Relaxed surfaces of GdBa14KSc16O40 (Pm)

Miller indices refer to the conventional cell with roughly a = 11.9 Å, b = 8.0 Å, c = 11.8 Å, beta = 90.2°. A slab's termination, or an adsorbate's site, needn't be the most stable one. Unless it was free, the lattice is the bulk crystal's, which may come from another functional.

A (201) slab (28 Ba, 2 Gd, 2 K, 80 O and 32 Sc atoms, net moment 14 μB), relaxed in r2SCAN with the first 62 atoms held:
144
Lattice="7.9878 0 0 0 26.3602 0 0 0 25.5" pbc="T T F"
Ba 3.994 15.102 10.621
Ba 3.994 1.901 10.693
Ba 0 1.961 10.662
Sc 2.005 8.446 10.664
Sc 5.982 8.446 10.664
Ba 0 15.108 10.653
Sc 2.007 21.641 10.724
Sc 5.981 21.641 10.724
O 3.994 21.755 11.124
O 0 8.584 11.185
O 3.994 8.635 11.222
O 1.938 0.244 11.329
O 6.05 0.244 11.329
O 1.958 13.263 11.302
O 6.03 13.263 11.302
O 0 21.826 11.41
O 2.032 6.557 11.624
O 5.956 6.557 11.624
O 1.99 19.693 11.564
O 5.998 19.693 11.564
Ba 0 11.157 12.035
Ba 3.994 11.172 12.009
Sc 1.998 17.781 12.045
Sc 5.99 17.781 12.045
K 3.994 24.353 12.017
Sc 2.003 4.646 12.067
Sc 5.985 4.646 12.067
Gd 0 23.99 12.128
O 0 4.15 12.242
O 3.994 17.256 12.232
O 3.994 4.08 12.31
O 0 17.26 12.268
O 3.994 14.15 13.19
O 3.994 0.869 13.29
O 0 1.062 13.264
O 0 14.12 13.264
Sc 1.957 0.365 13.372
Sc 6.031 0.365 13.372
Sc 2.005 13.6 13.423
Sc 5.983 13.6 13.423
Ba 0 7.085 13.503
Ba 3.994 7.057 13.51
Ba 0 20.165 13.517
Ba 3.994 20.247 13.489
O 1.739 24.784 13.697
O 6.249 24.784 13.697
O 2.036 11.691 13.883
O 5.952 11.691 13.883
O 2.021 18.165 14.142
O 5.967 18.165 14.142
O 0 22.734 14.093
O 1.961 5.091 14.166
O 6.027 5.091 14.166
O 0 9.656 14.242
O 3.994 9.53 14.388
O 3.994 22.855 14.382
Ba 0 3.124 14.821
Ba 3.994 3.099 14.83
Ba 0 16.302 14.832
Ba 3.994 16.303 14.807
Sc 1.996 22.961 14.787
Sc 5.992 22.961 14.787
O 0 3.723 7.915
O 3.994 3.751 7.87
O 3.994 16.943 7.882
O 0 16.958 7.869
Sc 2.011 3.174 8.217
Sc 5.977 3.174 8.217
Sc 1.994 16.378 8.189
Sc 5.994 16.378 8.189
Ba 0 9.738 8.454
Ba 3.994 9.764 8.451
Ba 0 23.009 8.486
Ba 3.994 22.96 8.582
O 2.039 1.362 8.815
O 5.949 1.362 8.815
O 2.014 7.845 8.82
O 5.974 7.845 8.82
O 1.989 14.577 8.811
O 5.999 14.577 8.811
O 1.96 21.136 8.852
O 6.028 21.136 8.852
O 0 12.222 8.95
O 3.994 12.244 9.013
O 0 25.45 8.974
O 3.994 25.325 9.139
Sc 1.984 12.604 9.426
Sc 6.004 12.604 9.426
Ba 0 5.839 9.5
Ba 3.994 5.856 9.462
Ba 0 19.049 9.464
Ba 3.994 19.048 9.498
Sc 1.967 25.807 9.541
Sc 6.02 25.807 9.541
O 2.018 4.038 10.045
O 5.97 4.038 10.045
O 1.99 17.214 10.025
O 5.997 17.214 10.025
O 1.992 10.471 10.075
O 5.996 10.471 10.075
O 1.765 23.686 10.373
O 6.223 23.686 10.373
Sc 2.02 9.809 14.818
Sc 5.968 9.809 14.818
O 1.793 7.807 15.402
O 6.195 7.807 15.402
O 2.049 14.205 15.446
O 5.939 14.205 15.446
O 1.981 20.959 15.4
O 6.007 20.959 15.4
O 1.997 0.97 15.46
O 5.991 0.97 15.46
Ba 0 12.329 16.046
Ba 3.994 12.39 16.043
Sc 2.006 18.801 16.036
Sc 5.981 18.801 16.036
Ba 0 25.573 16
Ba 3.994 25.622 15.962
Sc 2.008 5.678 16.075
Sc 5.98 5.678 16.075
O 3.994 5.997 16.316
O 0 19.176 16.457
O 3.994 19.222 16.471
O 1.965 3.685 16.621
O 6.022 3.685 16.621
Gd 0 8.462 16.607
O 1.696 10.334 16.649
O 6.292 10.334 16.649
O 2.017 16.853 16.644
O 5.971 16.853 16.644
O 1.935 23.589 16.615
O 6.053 23.589 16.615
O 0 6.237 16.74
Ba 0 21.65 17.037
Ba 3.994 21.7 17.005
K 3.994 8.5 17.104
Sc 1.986 1.877 17.265
Sc 6.002 1.877 17.265
Sc 2.002 15.047 17.274
Sc 5.985 15.047 17.274
O 0 1.33 17.602
O 3.994 1.332 17.58
O 0 14.534 17.575
O 3.994 14.466 17.622

A (100) slab (14 Ba, 1 Gd, 1 K, 40 O and 16 Sc atoms, net moment 7 μB), relaxed in r2SCAN with the first 30 atoms held:
72
Lattice="7.9878 0 0 0 11.7314 0 0 0 27.687" pbc="T T F"
O 0 4.758 12.025
O 3.994 4.597 12.135
K 3.994 1.456 12.296
Sc 1.957 4.184 12.436
Sc 6.031 4.184 12.436
Sc 2.007 10.184 12.365
Sc 5.981 10.184 12.365
Ba 0 7.301 12.485
Ba 3.994 7.282 12.504
Gd 0 1.182 12.559
O 3.994 10.466 12.671
O 0 10.658 12.894
O 1.739 2.598 13.602
O 6.249 2.598 13.602
O 1.992 5.755 13.914
O 5.996 5.755 13.914
O 1.99 8.823 13.993
O 5.998 8.823 13.993
O 0 0.947 14.879
O 3.994 1.186 15.083
Ba 0 4.321 15.247
Ba 3.994 4.301 15.222
Sc 1.998 7.334 15.284
Sc 5.99 7.334 15.284
Sc 1.996 1.463 15.396
Sc 5.992 1.463 15.396
Ba 0 10.126 15.524
Ba 3.994 10.187 15.462
O 0 6.97 15.719
O 3.994 6.951 15.688
O 5.961 9.052 8.215
O 2.024 9.353 8.36
O 5.96 5.562 8.533
O 7.98 1.375 9.039
O 4.006 1.29 9.213
Sc 5.992 7.412 9.235
Ba 7.882 10.268 9.177
Ba 7.949 4.47 9.284
Ba 4.106 10.248 9.293
Ba 4.037 4.438 9.389
Sc 1.995 7.759 9.413
Sc 1.961 1.447 9.729
Sc 6.028 1.484 9.723
O 0.133 7.058 9.654
O 3.846 7.035 9.766
O 1.944 3.154 10.607
O 6.041 3.191 10.594
O 1.939 8.72 11.146
O 6.032 8.722 11.068
O 1.745 0.231 11.247
O 6.239 0.232 11.223
O 6.026 2.997 16.539
O 1.963 3 16.617
O 1.983 11.595 16.831
O 6.005 11.617 16.809
O 5.973 8.667 17.04
O 2.019 8.615 17.064
O 4.131 4.626 18.003
O 7.841 4.653 18.061
Sc 2.003 10.188 18.199
Sc 5.987 10.244 18.188
Sc 5.993 3.919 18.302
Ba 3.892 1.436 18.436
Ba 0.026 7.224 18.401
Ba 3.981 7.208 18.375
Sc 1.988 4.276 18.459
Ba 0.105 1.396 18.608
O 0.006 10.246 18.767
O 3.99 10.279 18.753
O 2.005 6.169 19.123
O 5.985 2.354 19.384
O 2.008 2.67 19.505

A (010) slab (28 Ba, 2 Gd, 2 K, 80 O and 32 Sc atoms, net moment 14 μB), relaxed in r2SCAN with the first 70 atoms held:
144
Lattice="11.7314 0 0 -0.065 11.887 0 0 0 29.8173" pbc="T T F"
Sc 10.176 1.412 11.941
Sc 4.289 1.549 11.94
Sc 7.417 4.377 11.938
Sc 1.557 4.615 11.908
O 3.155 5.704 11.874
O 8.761 6.05 11.897
Sc 10.184 7.402 11.943
Sc 4.184 7.472 11.893
O 5.755 8.95 11.928
O 8.823 9.03 11.925
Sc 7.334 10.321 11.934
Sc 1.463 10.433 11.931
O 2.967 11.696 11.894
O 11.653 11.857 11.918
O 8.688 0.133 11.957
O 2.793 2.821 11.971
O 5.885 2.937 11.958
O 8.923 3.12 11.968
O 4.675 1.094 13.93
Ba 1.484 1.382 13.93
Ba 7.325 1.567 13.93
O 10.596 1.824 13.93
O 1.091 4.247 13.93
Ba 4.348 4.389 13.93
Ba 10.22 4.578 13.93
O 7.021 4.85 13.93
O 4.597 7.172 13.93
K 1.456 7.333 13.93
Ba 7.282 7.541 13.93
O 10.466 7.708 13.93
O 1.186 10.12 13.93
Ba 4.301 10.259 13.93
Ba 10.187 10.499 13.93
O 6.951 10.725 13.93
O 8.688 0.133 15.903
Sc 10.176 1.412 15.918
Sc 4.289 1.549 15.919
O 2.793 2.821 15.888
O 5.885 2.937 15.901
O 8.923 3.12 15.891
Sc 7.417 4.377 15.921
Sc 10.184 7.402 15.917
O 5.755 8.95 15.932
O 8.823 9.03 15.934
Sc 7.334 10.321 15.925
Sc 1.463 10.433 15.928
O 11.653 11.857 15.941
Sc 1.557 4.615 15.951
O 3.155 5.704 15.985
O 8.761 6.05 15.963
Sc 4.184 7.472 15.966
O 2.967 11.696 15.966
O 0.159 6.185 16.175
O 2.598 8.639 16.184
O 4.681 1.173 17.923
Ba 1.483 1.413 17.923
Ba 7.336 1.59 17.923
O 10.534 1.815 17.923
O 1.138 4.06 17.923
Ba 4.387 4.334 17.923
Ba 10.241 4.559 17.923
O 7.053 4.757 17.923
O 4.758 7.062 17.923
Ba 7.301 7.521 17.923
Gd 1.182 7.596 17.923
O 10.658 7.93 17.923
O 0.947 9.916 17.923
Ba 4.321 10.284 17.923
Ba 10.126 10.561 17.923
O 6.97 10.756 17.923
O 5.874 2.946 7.791
O 5.731 8.948 7.81
O 11.643 11.846 7.815
O 9.018 2.973 7.901
O 8.49 11.885 7.909
Sc 10.063 1.208 7.951
Sc 4.2 1.736 7.977
O 2.731 2.992 7.973
Sc 7.519 4.186 7.955
O 8.712 5.921 8.033
Sc 10.095 7.265 8.035
O 8.876 8.889 7.994
Sc 7.398 10.146 7.972
Sc 1.504 10.615 8.031
O 2.995 11.851 8.014
Sc 1.638 4.746 8.095
O 3.139 5.918 8.071
O 0.153 6.221 8.065
Sc 4.146 7.662 8.099
O 2.535 8.781 8.198
O 4.637 1.304 9.883
Ba 1.447 1.47 9.89
Ba 7.318 1.524 9.869
O 10.461 1.654 9.874
O 1.129 4.137 9.926
Ba 4.442 4.384 9.891
Ba 10.223 4.469 9.887
O 7.12 4.593 9.877
O 4.757 7.154 9.92
Ba 7.305 7.47 9.902
Gd 1.187 7.636 9.889
O 10.642 7.873 9.896
O 0.948 10.027 9.895
Ba 4.341 10.373 9.886
Ba 10.117 10.512 9.903
O 7 10.612 9.885
O 0.18 6.216 11.64
O 2.58 8.631 11.586
O 0.231 6.25 19.658
O 2.566 8.592 19.691
O 0.003 0.019 19.915
O 8.588 0.196 19.948
Sc 1.565 4.594 19.892
O 8.722 6.08 19.859
Sc 4.196 7.462 19.912
O 5.734 8.994 19.92
O 8.881 9.076 19.91
O 3.044 11.639 19.915
Sc 10.143 1.399 19.989
Sc 4.293 1.534 19.977
O 2.757 2.757 19.976
O 5.899 2.939 19.991
O 9.004 3.164 19.975
Sc 7.45 4.368 19.955
O 3.256 5.62 19.957
Sc 10.193 7.384 19.973
Sc 7.352 10.321 19.961
Sc 1.489 10.426 19.96
O 0.855 4.026 21.659
O 4.771 7.098 21.822
O 4.752 1.029 21.876
Ba 1.32 1.455 21.865
Ba 4.548 4.545 21.925
O 7.09 4.84 21.879
K 1.325 7.447 21.922
Ba 7.322 7.462 21.875
O 10.328 7.702 21.913
O 1.114 10.185 21.875
Ba 4.41 10.357 21.928
O 7.001 10.671 21.925
Ba 7.278 1.385 21.956
O 10.446 1.697 21.966
Ba 10.19 4.388 22.004
Ba 10.302 10.331 21.96
